Relaxed structures from a DFT study of interstitial H near the interface of ZrO2/SiO2 on Si(001)

They can include metastable forms and reference structures, such as a clean host or a free molecule. Learned potentials proposed many of the starting structures, and made any amorphous part.

A periodic cell (H5O130Si122Zr33, charge -1), relaxed in r2SCAN:
290
Lattice="10.8885 0 0 0 10.8885 0 1.0815 -0.3679 38.1182" pbc="T T T"
O 2.853 2.733 0.134
O 8.311 8.108 0.194
Si 4.034 3.858 0.304
Si 9.451 9.267 0.298
Si 1.595 1.736 0.436
Si 1.994 7.046 0.412
Si 4.091 9.382 0.441
Si 7.193 6.97 0.519
Si 7.507 1.797 0.596
Si 9.178 3.575 0.63
Si 2.82 0.052 1.635
Si 0.232 8.148 1.573
Si 8.474 0.017 1.744
Si 5.67 2.782 1.672
Si 3.028 5.461 1.744
Si 8.3 5.383 1.816
Si 5.625 8.192 1.764
Si 0.103 2.762 1.874
Si 4.266 1.382 2.997
Si 9.772 6.792 3.023
Si 1.523 9.533 3.026
Si 1.56 4.157 3.094
Si 7.024 9.567 3.072
Si 9.781 1.294 3.219
Si 6.923 4.102 3.185
Si 4.336 6.804 3.157
Si 5.62 0.027 4.398
Si 2.926 2.74 4.407
Si 2.91 8.197 4.415
Si 8.387 8.157 4.4
Si 8.352 2.709 4.469
Si 0.207 5.487 4.456
Si 0.249 10.835 4.526
Si 5.643 5.468 4.561
Si 1.601 1.373 5.82
Si 6.977 1.354 5.796
Si 4.249 4.084 5.837
Si 9.733 4.102 5.807
Si 1.553 6.848 5.798
Si 7.045 6.831 5.848
Si 9.722 9.493 5.826
Si 4.287 9.552 5.793
Si 8.349 -0.008 7.148
Si 2.945 0.02 7.189
Si 0.209 2.73 7.16
Si 5.634 2.705 7.158
Si 8.376 5.447 7.207
Si 2.88 5.474 7.154
Si 5.649 8.183 7.18
Si 11.083 8.154 7.197
Si 9.72 1.352 8.506
Si 7.028 4.015 8.507
Si 1.561 4.108 8.528
Si 4.223 6.845 8.5
Si 1.554 9.539 8.531
Si 7.018 9.539 8.545
Si 4.303 1.384 8.56
Si 9.732 6.806 8.578
H 6.776 6.582 8.65
Si 5.84 5.642 9.693
Si 5.691 0.031 9.9
Si 11.069 0 9.866
Si 8.352 2.676 9.89
Si 2.997 2.831 9.885
Si 11.098 5.447 9.915
Si 2.915 8.191 9.893
Si 8.373 8.188 9.928
Si 1.586 1.411 11.094
Si 9.678 4.087 11.226
Si 4.427 4.209 11.224
Si 4.349 9.536 11.228
Si 7.021 1.357 11.335
Si 1.579 6.819 11.265
Si 7.017 6.853 11.312
Si 9.715 9.553 11.302
Si 2.971 0.099 12.431
Si 11.071 2.669 12.462
Si 2.996 5.505 12.61
Si 8.346 5.463 12.633
Si 11.11 8.182 12.62
Si 8.332 -0.032 12.74
Si 5.665 2.761 12.667
Si 5.678 8.197 12.688
Si 1.545 4.056 13.737
Si 1.677 9.617 13.781
Si 4.292 1.327 13.955
Si 9.793 1.339 13.961
Si 9.742 6.821 13.983
Si 7.014 4.114 14.071
Si 4.248 6.916 14.083
Si 7 9.5 14.208
Si 2.63 2.522 15.09
Si 10.954 5.187 15.113
Si 0.566 0.196 15.195
Si 8.74 2.98 15.229
Si 5.854 5.769 15.342
Si 3.284 8.775 15.255
Si 5.089 10.418 15.287
Si 8.234 7.852 15.497
O 1.576 1.4 15.66
O 9.859 4.091 15.738
O 7.059 6.768 15.824
H 0.856 5.802 16.205
O 3.066 3.333 16.441
O 8.194 2.206 16.572
O 11.2 10.26 16.605
H 5.345 -0.033 16.692
O 2.485 8.645 16.726
O 5.118 5.407 16.762
O 8.9 8.113 16.997
Si 1.282 9.363 17.561
Si 2.598 3.387 17.982
O 6.49 3.569 17.973
O 10.03 5.931 18.036
Si 7.876 2.737 18.059
O 1.076 3.988 18.12
Si 5.313 4.661 18.164
Si 9.781 7.522 18.227
O 11.219 8.261 18.274
O 2.672 1.906 18.608
O 9.236 3.49 18.571
O 3.831 4.209 18.681
Si 10.514 4.515 18.675
O 1.969 10.256 18.73
O 7.48 1.525 19.032
O 5.922 5.598 19.347
Si 2.068 0.758 19.547
O 9.001 7.756 19.669
O 0.57 1.265 19.946
O 6.652 10.112 20.037
Si 7.543 0.57 20.313
O 10.75 4.772 20.254
O 9.129 0.249 20.52
O 2.947 0.574 20.895
Si 6.375 5.21 20.851
Si 10.4 1.027 21.117
O 7.83 4.572 21.127
Si 9.198 8.013 21.259
Zr 5.971 8.822 21.353
O 5.301 4.155 21.498
O 6.353 6.671 21.576
O 10.382 8.969 21.617
O 7.08 1.231 21.708
O 3.267 5.754 21.746
O 10.034 2.414 21.943
Zr 9.734 4.477 21.855
O 4.123 8.236 21.976
O 9.336 6.614 22.128
O 7.854 8.601 22.077
O 2.865 3.142 22.209
Si 3.909 4.359 22.259
O 1.532 7.654 22.252
O 11.066 0.287 22.404
Si 3.009 7.17 22.467
O 5.339 10.317 22.638
Zr 3.169 1.02 22.809
O 11.308 4.815 23.21
Zr 0.678 9.22 23.197
Zr 7.586 6.638 23.392
O 2.572 9.954 23.369
Zr 6.59 0.863 23.607
O 4.899 1.965 23.676
O 1.626 1.804 23.827
O 3.87 4.579 23.918
O 6.472 5.014 23.927
Zr 10.44 1.538 24.041
O 8.865 4.875 24.007
O 8.421 1.999 24.087
O 3.337 7.188 24.136
O 5.885 7.622 24.131
Zr 1.862 3.824 24.228
Zr 4.432 9.2 24.219
Zr 10.429 6.021 24.823
O 11.463 7.833 24.782
O 10.638 10.604 24.837
O 8.726 7.46 24.866
O 6.253 10.144 24.959
Zr 7.531 3.624 25.138
Zr 5.033 5.935 25.091
O 3.735 0.305 25.18
O 10.993 3.088 25.337
O 6.595 1.676 25.642
O 1.385 5.466 25.565
Zr 4.545 2.206 25.829
O 2.719 3.026 25.995
O 5.601 4.013 26.056
Zr 2.139 7.304 26.136
O 3.728 8.745 26.14
O 6.706 6.272 26.444
O 3.762 6.014 26.641
O 8.598 9.769 26.622
O 9.783 5.999 26.707
Zr 6.8 -0.226 26.858
Zr 8.3 7.592 26.881
Zr 10.519 10.408 26.914
O 1.481 0.784 26.995
O 8.009 3.747 27.047
O 1.296 9.125 27.008
Zr 3.044 10.458 27.03
O 9.933 1.461 27.146
Zr 0.944 2.735 27.246
O 4.729 0.877 27.471
O 6.479 8.831 27.693
Zr 6.507 4.906 28.026
O 9.986 7.964 28.128
O 1.876 6.85 28.194
O 7.285 1.123 28.322
O 10.406 3.93 28.33
O 2.26 3.751 28.453
Zr 8.909 2.482 28.556
O 4.911 3.657 28.594
Zr 3.364 5.462 28.647
O 8.032 6.19 28.684
Zr 9.97 5.879 28.891
O 5.215 6.386 28.998
O 2.824 9.658 29.011
O 10.622 10.344 29.03
Zr 0.85 8.524 29.137
Zr 5.614 1.861 29.367
O 0.871 1.881 29.524
O 7.308 3.459 29.565
Zr 5.78 8.329 29.551
O 5.418 10.503 29.841
O 3.715 1.5 30.03
O 11.049 6.975 30.279
Zr 2.333 2.959 30.372
O 9.243 1.856 30.465
O 2.861 5.109 30.534
O 7.397 8.213 30.555
Zr 3.594 10.353 30.696
Zr 10.887 0.487 30.774
O 9.558 4.655 30.917
O 4.435 8.479 31.087
O 0.973 9.384 31.054
O 5.845 2.496 31.424
Zr 7.924 3.248 31.589
O 1.949 0.891 31.79
O 1.049 3.682 31.869
Si 7.705 8.413 32.13
O 3.519 3.389 32.239
Si 10.576 4.513 32.154
O 7.067 4.952 32.248
Zr 11.172 7.908 32.349
O 9.171 7.867 32.399
O 9.868 0.064 32.475
O 2.418 7.222 32.452
O 7.44 9.958 32.506
Si 4.836 2.599 32.703
Zr 2.524 5.185 32.668
O 7.811 1.705 32.825
O 11.225 5.837 32.801
O 3.18 9.849 32.895
O 6.51 7.593 32.954
Si 8.396 0.239 33.126
O 4.259 1.118 33.072
Si 2.739 0.494 33.18
O 4.735 5.942 33.171
Zr 4.074 7.975 33.189
O 9.754 3.614 33.266
Si 6.382 5.941 33.294
O 5.444 3.312 34.037
O 11.188 8.74 34.148
O 1.914 0.793 34.498
O 2.415 5.212 34.627
O 8.251 0.064 34.746
O 7.197 5.827 34.697
Si 9.979 3.446 34.929
O 3.398 7.615 35.031
O 11.506 2.891 35.259
O 8.782 2.511 35.438
O 9.245 7.473 35.43
O 3.482 2.547 35.504
O 9.639 4.92 35.486
Si 1.952 1.962 35.638
Si 5.111 2.8 35.572
Si 10.735 8.15 35.58
O 6.194 1.569 35.71
Si 8.483 6.062 35.68
Si 2.419 6.456 35.666
Si 7.808 1.244 35.763
O 11.801 6.986 35.928
O 5.437 3.809 36.807
O 10.794 9.232 36.812
O 1.865 1.267 37.094
O 2.845 5.882 37.118
O 7.851 5.996 37.169
O 8.16 0.785 37.256
H 5.817 9.583 37.341
H 10.735 3.615 37.409
O 4.09 7.878 38.07

A periodic cell (H5O130Si122Zr33, charge -1), relaxed in r2SCAN:
290
Lattice="10.8885 0 0 0 10.8885 0 1.0815 -0.3679 38.1182" pbc="T T T"
O 2.86 2.734 0.132
O 8.321 8.114 0.194
Si 4.036 3.863 0.307
Si 9.458 9.277 0.3
Si 1.598 1.742 0.439
Si 2 7.052 0.407
Si 4.098 9.385 0.435
Si 7.203 6.977 0.522
Si 7.516 1.81 0.588
Si 9.187 3.586 0.625
Si 2.827 0.055 1.634
Si 0.244 8.154 1.57
Si 8.485 0.037 1.739
Si 5.677 2.785 1.671
Si 3.019 5.462 1.743
Si 8.313 5.391 1.819
Si 5.632 8.202 1.762
Si 0.106 2.771 1.877
Si 4.273 1.384 2.999
Si 9.797 6.792 3.022
Si 1.531 9.54 3.026
Si 1.55 4.169 3.109
Si 4.334 6.809 3.142
Si 7.03 9.591 3.058
Si 9.779 1.312 3.226
Si 6.937 4.099 3.181
Si 5.625 0.031 4.41
Si 2.929 2.746 4.403
Si 2.917 8.2 4.412
Si 8.41 8.182 4.358
Si 0.256 -0.041 4.519
Si 8.374 2.74 4.492
Si 0.186 5.472 4.494
Si 5.643 5.47 4.532
Si 1.599 1.387 5.82
Si 6.991 1.367 5.794
Si 4.261 4.088 5.827
Si 1.571 6.843 5.794
Si 7.043 6.87 5.762
Si 4.286 9.549 5.805
Si 9.734 9.497 5.817
Si 9.658 4.171 5.893
Si 8.362 -0.001 7.138
Si 11.081 2.754 7.138
Si 2.945 0.027 7.18
Si 5.639 2.713 7.16
Si 2.912 5.476 7.16
Si 0.224 8.162 7.182
Si 5.682 8.175 7.166
Si 8.207 5.637 7.363
H 7.168 6.64 8.293
Si 9.734 1.355 8.495
Si 1.569 4.103 8.511
Si 4.308 6.803 8.515
Si 1.577 9.532 8.526
Si 7.038 9.537 8.529
Si 4.314 1.373 8.55
Si 6.985 4.028 8.556
Si 9.797 6.83 8.592
Si 5.704 0.02 9.889
Si 11.06 -0.027 9.86
Si 8.359 2.676 9.883
Si 2.963 2.784 9.866
Si 5.66 5.439 9.885
Si 11.126 5.435 9.914
Si 2.956 8.171 9.876
Si 8.377 8.172 9.905
Si 1.567 1.378 11.1
Si 9.688 4.081 11.217
Si 6.997 6.81 11.248
Si 4.36 9.529 11.221
Si 7.032 1.347 11.326
Si 4.321 4.113 11.308
Si 1.596 6.818 11.257
Si 9.699 9.538 11.306
Si 2.973 0.081 12.43
Si 11.065 2.655 12.464
Si 2.967 5.508 12.65
Si 8.344 5.459 12.606
Si 11.112 8.175 12.61
Si 8.335 -0.039 12.744
Si 5.678 2.726 12.688
Si 5.688 8.174 12.661
Si 1.527 4.037 13.755
Si 1.675 9.604 13.782
Si 4.285 1.306 13.964
Si 9.79 1.331 13.97
Si 9.737 6.813 13.967
Si 7.019 4.115 14.062
Si 4.261 6.913 14.084
Si 7.002 9.478 14.194
Si 2.628 2.509 15.101
Si 10.938 5.182 15.114
Si 0.565 0.184 15.198
Si 8.734 2.975 15.231
Si 5.859 5.761 15.345
Si 3.284 8.765 15.255
Si 5.094 10.395 15.28
Si 8.239 7.842 15.492
O 1.577 1.384 15.669
O 9.843 4.092 15.745
O 7.067 6.755 15.827
H 0.84 5.811 16.198
O 3.068 3.322 16.448
O 8.176 2.206 16.571
O 11.199 10.245 16.604
H 5.362 -0.061 16.685
O 2.49 8.636 16.728
O 5.118 5.399 16.761
O 8.909 8.107 16.989
Si 1.285 9.354 17.563
Si 2.594 3.384 17.988
O 6.483 3.565 17.984
O 10.026 5.925 18.038
Si 7.869 2.734 18.062
O 1.072 3.984 18.115
Si 5.309 4.66 18.169
Si 9.782 7.518 18.226
O 11.223 8.251 18.275
O 2.669 1.905 18.618
O 9.234 3.483 18.568
O 3.824 4.212 18.683
Si 10.509 4.509 18.676
O 1.971 10.254 18.727
O 7.477 1.518 19.03
O 5.918 5.602 19.346
Si 2.064 0.753 19.552
O 8.999 7.758 19.664
O 11.453 1.256 19.947
O 6.646 10.11 20.038
Si 7.537 0.567 20.315
O 10.748 4.764 20.253
O 9.123 0.245 20.522
Si 6.375 5.212 20.85
O 2.942 0.569 20.9
Si 10.395 1.024 21.119
O 7.829 4.572 21.119
Si 9.199 8.014 21.256
Zr 5.969 8.823 21.358
O 5.301 4.158 21.497
O 6.354 6.673 21.574
O 10.385 8.967 21.611
O 7.074 1.232 21.707
O 3.266 5.755 21.745
O 10.031 2.413 21.941
Zr 9.732 4.475 21.857
O 4.12 8.237 21.969
O 9.334 6.613 22.123
O 7.856 8.603 22.076
O 2.866 3.141 22.209
Si 3.909 4.36 22.258
O 1.53 7.653 22.253
O 11.058 0.285 22.408
Si 3.008 7.171 22.466
O 5.335 10.32 22.641
Zr 3.169 1.02 22.813
O 11.307 4.814 23.208
Zr 0.676 9.22 23.197
Zr 7.587 6.642 23.392
O 2.569 9.953 23.37
Zr 6.589 0.865 23.609
O 4.899 1.969 23.678
O 1.623 1.804 23.825
O 3.869 4.582 23.917
O 6.472 5.018 23.924
Zr 10.438 1.538 24.045
O 8.865 4.877 24.005
O 8.419 2.001 24.085
O 3.338 7.191 24.134
O 5.884 7.627 24.125
Zr 1.862 3.825 24.228
Zr 4.43 9.203 24.222
Zr 10.429 6.021 24.824
O 11.462 7.834 24.781
O 10.637 10.604 24.839
O 8.727 7.463 24.864
O 6.251 10.147 24.961
Zr 7.529 3.627 25.138
Zr 5.033 5.939 25.089
O 3.733 0.309 25.178
O 10.992 3.09 25.337
O 6.595 1.679 25.643
O 1.385 5.467 25.563
Zr 4.545 2.208 25.832
O 2.719 3.027 25.993
O 5.6 4.017 26.053
Zr 2.139 7.306 26.136
O 3.728 8.747 26.14
O 6.706 6.276 26.442
O 3.762 6.017 26.639
O 8.597 9.772 26.622
O 9.783 6.002 26.707
Zr 6.798 -0.223 26.86
Zr 8.3 7.595 26.881
Zr 10.517 10.41 26.917
O 1.48 0.786 26.995
O 8.009 3.751 27.045
O 1.296 9.128 27.007
Zr 3.042 10.461 27.03
O 9.932 1.464 27.146
Zr 0.944 2.737 27.247
O 4.728 0.878 27.47
O 6.477 8.835 27.693
Zr 6.508 4.91 28.025
O 9.987 7.969 28.126
O 1.876 6.853 28.193
O 7.284 1.127 28.323
O 10.406 3.935 28.329
O 2.261 3.754 28.451
Zr 8.909 2.486 28.557
O 4.913 3.659 28.59
Zr 3.364 5.465 28.646
O 8.032 6.195 28.682
Zr 9.971 5.884 28.892
O 5.216 6.389 28.997
O 2.825 9.661 29.01
O 10.622 10.347 29.03
Zr 0.852 8.528 29.137
Zr 5.614 1.865 29.37
O 0.872 1.885 29.522
O 7.308 3.465 29.564
Zr 5.778 8.333 29.552
O 5.418 10.508 29.842
O 3.715 1.505 30.03
O 11.051 6.98 30.278
Zr 2.333 2.964 30.372
O 9.244 1.862 30.464
O 2.862 5.113 30.531
O 7.396 8.215 30.554
Zr 3.593 10.358 30.697
Zr 10.888 0.492 30.774
O 9.557 4.662 30.914
O 4.433 8.484 31.086
O 0.976 9.39 31.053
O 5.844 2.504 31.424
Zr 7.923 3.256 31.59
O 1.948 0.899 31.791
O 1.048 3.689 31.866
Si 7.705 8.418 32.129
O 3.519 3.395 32.238
Si 10.576 4.521 32.153
O 7.067 4.96 32.25
O 9.172 7.874 32.396
Zr 11.174 7.916 32.351
O 9.868 0.07 32.473
O 2.419 7.228 32.451
O 7.441 9.964 32.501
Si 4.835 2.607 32.704
Zr 2.524 5.192 32.668
O 7.811 1.711 32.821
O 11.225 5.844 32.799
O 3.18 9.856 32.894
O 6.511 7.599 32.955
Si 8.396 0.245 33.124
O 4.259 1.125 33.07
Si 2.739 0.501 33.181
O 4.735 5.95 33.171
Zr 4.075 7.981 33.19
O 9.754 3.621 33.264
Si 6.382 5.948 33.297
O 5.444 3.32 34.037
O 11.188 8.748 34.147
O 1.915 0.799 34.499
O 2.413 5.219 34.624
O 8.248 0.07 34.742
O 7.197 5.835 34.7
Si 9.98 3.453 34.928
O 3.395 7.623 35.028
O 11.506 2.897 35.255
O 8.781 2.517 35.432
O 9.244 7.481 35.428
O 3.481 2.555 35.502
O 9.639 4.927 35.483
Si 1.952 1.968 35.64
Si 5.11 2.807 35.574
Si 10.734 8.159 35.581
O 6.194 1.576 35.708
Si 8.484 6.069 35.682
Si 2.416 6.462 35.663
Si 7.807 1.251 35.761
O 11.798 6.991 35.924
O 5.437 3.815 36.808
O 10.798 9.24 36.812
O 1.866 1.276 37.096
O 2.845 5.888 37.113
O 7.857 6.004 37.171
O 8.164 0.792 37.251
H 5.823 9.588 37.336
H 10.748 3.633 37.407
O 4.103 7.878 38.062

A periodic cell (H5O130Si122Zr33, charge -1), relaxed in r2SCAN:
290
Lattice="10.8885 0 0 0 10.8885 0 1.0815 -0.3679 38.1182" pbc="T T T"
O 2.861 2.731 0.127
O 8.323 8.111 0.193
Si 4.037 3.856 0.308
Si 9.46 9.273 0.301
Si 1.601 1.739 0.444
Si 2.002 7.05 0.415
Si 4.097 9.393 0.434
Si 7.202 6.975 0.519
Si 7.517 1.803 0.595
Si 9.197 3.577 0.625
Si 2.837 0.062 1.643
Si 0.245 8.156 1.576
Si 8.486 0.026 1.746
Si 5.672 2.772 1.675
Si 3.022 5.457 1.745
Si 8.315 5.385 1.807
Si 5.633 8.205 1.754
Si 0.12 2.777 1.885
Si 4.255 1.406 3.026
Si 9.782 6.796 3.017
Si 1.535 9.544 3.03
Si 1.593 4.141 3.128
Si 4.34 6.811 3.133
Si 7.035 9.573 3.068
Si 9.796 1.302 3.22
Si 6.931 4.103 3.165
Si 5.621 0.022 4.395
Si 2.909 8.187 4.413
Si 8.419 8.181 4.395
Si 0.283 -0.024 4.532
Si 8.346 2.703 4.466
Si 3.034 2.836 4.486
Si 0.208 5.483 4.451
Si 5.677 5.504 4.513
Si 6.991 1.324 5.8
Si 1.65 1.413 5.8
Si 9.735 4.088 5.803
Si 7.071 6.849 5.813
Si 1.528 6.857 5.8
Si 4.282 9.544 5.791
Si 9.753 9.516 5.82
Si 4.437 4.264 6.033
Si 8.367 -0.017 7.141
H 5.366 5.184 7.136
Si 2.941 0.017 7.183
Si 0.216 2.718 7.154
Si 5.675 2.655 7.185
Si 8.379 5.442 7.18
Si 2.837 5.511 7.178
Si 5.654 8.178 7.154
Si 11.08 8.167 7.193
Si 9.715 1.358 8.505
Si 1.538 4.114 8.525
Si 6.981 4.075 8.511
Si 4.292 6.786 8.502
Si 1.569 9.524 8.532
Si 7.017 9.537 8.527
Si 4.315 1.35 8.56
Si 9.735 6.796 8.56
Si 5.692 0.01 9.912
Si 11.053 -0.024 9.856
Si 8.351 2.713 9.877
Si 2.956 2.783 9.858
Si 5.638 5.433 9.882
Si 11.087 5.44 9.925
Si 2.961 8.179 9.881
Si 8.357 8.166 9.906
Si 1.56 1.38 11.101
Si 9.68 4.078 11.238
Si 1.585 6.825 11.245
Si 4.346 9.53 11.241
Si 7.033 1.357 11.314
Si 4.316 4.101 11.307
Si 6.975 6.802 11.254
Si 9.699 9.531 11.293
Si 2.962 0.087 12.437
Si 11.063 2.654 12.471
Si 2.957 5.51 12.635
Si 8.331 5.456 12.612
Si 11.104 8.17 12.61
Si 8.326 -0.043 12.73
Si 5.676 2.721 12.69
Si 5.674 8.173 12.668
Si 1.529 4.037 13.755
Si 1.662 9.606 13.782
Si 4.277 1.308 13.969
Si 9.782 1.323 13.966
Si 9.726 6.811 13.969
Si 7.007 4.114 14.069
Si 4.248 6.908 14.083
Si 6.996 9.477 14.191
Si 2.625 2.511 15.105
Si 10.932 5.179 15.11
Si 0.557 0.186 15.201
Si 8.726 2.969 15.229
Si 3.273 8.763 15.252
Si 5.086 10.391 15.277
Si 5.845 5.76 15.35
Si 8.23 7.841 15.494
O 1.568 1.388 15.667
O 9.841 4.083 15.736
O 7.053 6.758 15.825
H 0.83 5.808 16.196
O 3.063 3.323 16.453
O 8.174 2.201 16.571
O 11.193 10.249 16.609
H 5.352 -0.069 16.683
O 2.481 8.638 16.726
O 5.107 5.404 16.768
O 8.9 8.104 16.99
Si 1.279 9.355 17.565
Si 2.59 3.382 17.993
O 6.48 3.568 17.975
O 10.021 5.923 18.036
Si 7.865 2.733 18.061
O 1.068 3.984 18.119
Si 5.304 4.659 18.172
Si 9.776 7.516 18.227
O 11.216 8.25 18.273
O 2.663 1.902 18.62
O 9.23 3.482 18.566
O 3.822 4.207 18.689
Si 10.505 4.509 18.678
O 1.967 10.251 18.73
O 7.468 1.522 19.034
O 5.916 5.598 19.35
Si 2.06 0.75 19.556
O 8.995 7.755 19.666
O 11.449 1.253 19.951
O 6.641 10.111 20.04
Si 7.532 0.569 20.317
O 10.742 4.766 20.255
O 9.118 0.247 20.521
O 2.938 0.567 20.902
Si 6.374 5.21 20.855
Si 10.389 1.023 21.122
O 7.827 4.57 21.123
Si 9.196 8.013 21.257
Zr 5.966 8.823 21.362
O 5.3 4.156 21.501
O 6.354 6.672 21.577
O 10.385 8.964 21.609
O 7.071 1.232 21.711
O 3.264 5.753 21.748
O 10.029 2.413 21.943
Zr 9.73 4.475 21.861
O 4.118 8.236 21.971
O 9.331 6.613 22.126
O 7.855 8.604 22.078
O 2.865 3.14 22.212
Si 3.907 4.358 22.262
O 1.528 7.651 22.255
O 11.049 0.282 22.411
Si 3.007 7.169 22.469
O 5.331 10.32 22.644
Zr 3.169 1.019 22.817
O 11.305 4.813 23.211
Zr 0.673 9.218 23.198
Zr 7.585 6.642 23.395
O 2.565 9.952 23.372
Zr 6.587 0.864 23.613
O 4.898 1.969 23.682
O 1.62 1.802 23.825
O 3.867 4.581 23.92
O 6.47 5.018 23.927
Zr 10.436 1.536 24.049
O 8.863 4.876 24.007
O 8.417 2 24.088
O 3.337 7.19 24.137
O 5.883 7.627 24.128
Zr 1.86 3.823 24.23
Zr 4.427 9.203 24.225
Zr 10.428 6.02 24.827
O 11.46 7.833 24.783
O 10.636 10.602 24.842
O 8.726 7.462 24.867
O 6.25 10.146 24.963
Zr 7.527 3.626 25.14
Zr 5.031 5.938 25.092
O 3.731 0.307 25.18
O 10.992 3.089 25.34
O 6.594 1.678 25.646
O 1.384 5.466 25.566
Zr 4.544 2.207 25.836
O 2.717 3.025 25.995
O 5.598 4.016 26.055
Zr 2.138 7.305 26.139
O 3.726 8.746 26.143
O 6.705 6.274 26.444
O 3.761 6.015 26.642
O 8.596 9.77 26.625
O 9.782 6 26.71
Zr 6.797 -0.225 26.863
Zr 8.299 7.593 26.884
Zr 10.516 10.408 26.92
O 1.479 0.784 26.998
O 8.008 3.75 27.047
O 1.294 9.126 27.01
Zr 3.041 10.459 27.033
O 9.931 1.462 27.148
Zr 0.943 2.736 27.251
O 4.727 0.875 27.473
O 6.476 8.832 27.695
Zr 6.507 4.908 28.028
O 9.986 7.967 28.129
O 1.876 6.851 28.196
O 7.283 1.125 28.325
O 10.405 3.933 28.332
O 2.26 3.752 28.454
Zr 8.908 2.484 28.56
O 4.912 3.656 28.592
Zr 3.363 5.463 28.65
O 8.031 6.193 28.685
Zr 9.97 5.882 28.896
O 5.215 6.387 29
O 2.824 9.66 29.013
O 10.621 10.345 29.034
Zr 0.851 8.527 29.14
Zr 5.614 1.863 29.373
O 0.872 1.883 29.525
O 7.308 3.463 29.566
Zr 5.778 8.331 29.555
O 5.418 10.506 29.844
O 3.714 1.503 30.032
O 11.05 6.978 30.28
Zr 2.333 2.962 30.376
O 9.244 1.86 30.467
O 2.862 5.111 30.535
O 7.397 8.215 30.556
Zr 3.593 10.356 30.7
Zr 10.888 0.491 30.778
O 9.558 4.66 30.917
O 4.433 8.482 31.087
O 0.975 9.388 31.056
O 5.845 2.5 31.426
Zr 7.924 3.253 31.593
O 1.948 0.896 31.794
O 1.049 3.687 31.87
Si 7.706 8.416 32.132
O 3.52 3.392 32.241
Si 10.576 4.518 32.156
O 7.065 4.957 32.247
O 9.173 7.872 32.399
Zr 11.174 7.913 32.354
O 9.868 0.068 32.476
O 2.419 7.225 32.454
O 7.441 9.962 32.505
Si 4.836 2.604 32.707
Zr 2.525 5.189 32.673
O 7.811 1.708 32.824
O 11.225 5.842 32.803
O 3.18 9.853 32.895
O 6.511 7.597 32.955
Si 8.396 0.243 33.128
O 4.259 1.121 33.071
Si 2.74 0.498 33.184
O 4.735 5.947 33.173
Zr 4.075 7.979 33.194
O 9.753 3.619 33.266
Si 6.383 5.946 33.296
O 5.446 3.316 34.039
O 11.19 8.747 34.149
O 1.917 0.793 34.504
O 2.416 5.218 34.628
O 8.25 0.067 34.746
O 7.201 5.831 34.696
Si 9.982 3.45 34.931
O 3.397 7.622 35.032
O 11.508 2.893 35.253
O 8.783 2.514 35.436
O 9.247 7.479 35.428
O 3.483 2.551 35.503
O 9.642 4.924 35.486
Si 1.954 1.964 35.644
Si 5.112 2.804 35.577
Si 10.736 8.158 35.583
O 6.197 1.573 35.712
Si 8.486 6.067 35.68
Si 2.418 6.462 35.669
Si 7.81 1.248 35.766
O 11.8 6.99 35.926
O 5.441 3.813 36.81
O 10.799 9.239 36.813
O 1.866 1.274 37.101
O 2.846 5.89 37.119
O 7.855 6.004 37.168
O 8.168 0.788 37.255
H 5.81 9.591 37.326
H 10.753 3.611 37.402
O 4.102 7.879 38.071
